Relaxed structures from a DFT study of these cases:
- the reaction H2 → H* + H* on amorphous WO3 with 4.1 OH per nm² (a model of tungsten's native oxide)
- the reaction OH* + H2 → H* + H2O on amorphous WO3 with 4.1 OH per nm² (a model of tungsten's native oxide)
- H2 adsorbed on amorphous WO3 with 4.1 OH per nm² (a model of tungsten's native oxide)

They can include metastable forms and reference structures, such as a clean host or a free molecule. Learned potentials proposed many of the starting structures, and made any amorphous part.

A slab (H8O75W24), relaxed in r2SCAN+rVV10 with the first 41 atoms held:
107
Lattice="13 0 0 -6.5 11.2583 0 0 0 27.5" pbc="T T F"
O 9.265 6.312 6
O 4.03 7.802 6.834
O 5.083 1.396 6.901
O 6.802 7.093 6.995
W 8.525 6.497 7.505
O 9.619 2.319 7.848
W 5.19 7.299 7.954
O -4.59 11.031 8.09
O 8.461 4.839 8.161
O -3.351 7.589 8.39
W 5.209 1.922 8.495
O -0.436 8.037 8.541
O 4.078 3.421 8.591
O 6.772 2.964 8.651
O 0 2.267 8.779
O 4.562 5.848 8.786
O 1.914 5.646 9.039
W 8.707 3.062 9.056
O 5.324 8.605 9.173
O 6.236 0.538 9.312
O -2.498 9.727 9.434
O 3.776 1.086 9.534
O 7.17 6.813 9.628
W -1.751 8.041 9.59
W 3.143 4.679 9.686
W -3.952 10.958 9.659
O -5.116 9.355 10.006
O -2.032 6.262 10.066
O 8.383 1.628 10.191
O 9.856 3.882 10.182
O 2.038 3.284 10.321
W 0.402 2.379 10.407
O 1.269 0.734 10.642
W 6.707 8.163 10.662
O -0.513 4.042 10.75
W 7.045 0.512 11.014
O 11.819 1.503 11.228
O 2.555 7.682 11.188
O 1.342 10.29 11.179
O 3.686 5.254 11.291
O -0.996 8.367 11.286
O 5.69 9.834 11.318
W -1.932 4.937 11.453
O 5.275 7.296 11.643
O 5.376 0.182 11.74
O -3.501 10.407 11.774
O 9.242 5.732 12.032
O 7.752 7.879 12.193
W 5.131 11.236 12.228
O -1.004 6.11 12.441
W 3.577 7.037 12.367
O 7.246 1.665 12.514
O 3.256 1.704 12.62
O 3.479 10.959 12.723
O 10.632 3.737 12.776
W 3.881 0.158 12.944
O 0.645 2.832 12.863
W -0.717 8.162 13.18
W 8.741 6.803 13.369
O -2.711 7.678 13.434
O 0.998 8.681 13.368
O 2.381 5.998 13.468
O 3.577 8.442 13.581
O -1.389 9.696 13.651
O 6.135 11.21 13.673
O 4.664 5.836 14.107
O 7.254 5.865 14.051
O 5.31 0.919 14.231
W 6.804 1.891 14.331
O 8.627 2.888 14.335
O 7.947 0.007 14.435
O 6.081 3.473 14.394
W 0.725 3.259 14.543
W 2.411 9.774 14.452
O -3.728 10.932 14.507
O 9.687 5.45 14.647
O 10.957 1.766 14.657
O 2.607 3.505 14.726
W 10.158 3.704 14.7
O -0.9 4.079 14.782
O -0.57 7.171 14.835
O 8.19 8.215 14.824
W 3.101 5.309 15.111
H -1.384 6.693 15.056
O 3.977 10.462 15.34
H 0.494 5.805 15.418
O 0.438 1.783 15.499
O 1.119 5.054 15.547
W 6.103 5.472 15.483
W -4.662 9.816 15.6
W 11.77 0.503 15.665
O 1.815 9.014 15.872
O 6.715 10.49 16.127
O 7.117 1.793 16.225
O 4.453 4.682 16.205
O 2.894 6.761 16.195
H 2.297 7.556 16.221
O 6.106 6.962 16.288
O 10.16 3.491 16.546
H 7.561 1.037 16.622
O 7.197 4.515 16.628
H 7.304 3.54 16.657
O -3.733 9.597 17
H 10.556 2.768 17.069
O 11.338 1.066 17.223
H -1.761 6.578 21.196
H -2.35 6.155 21.351
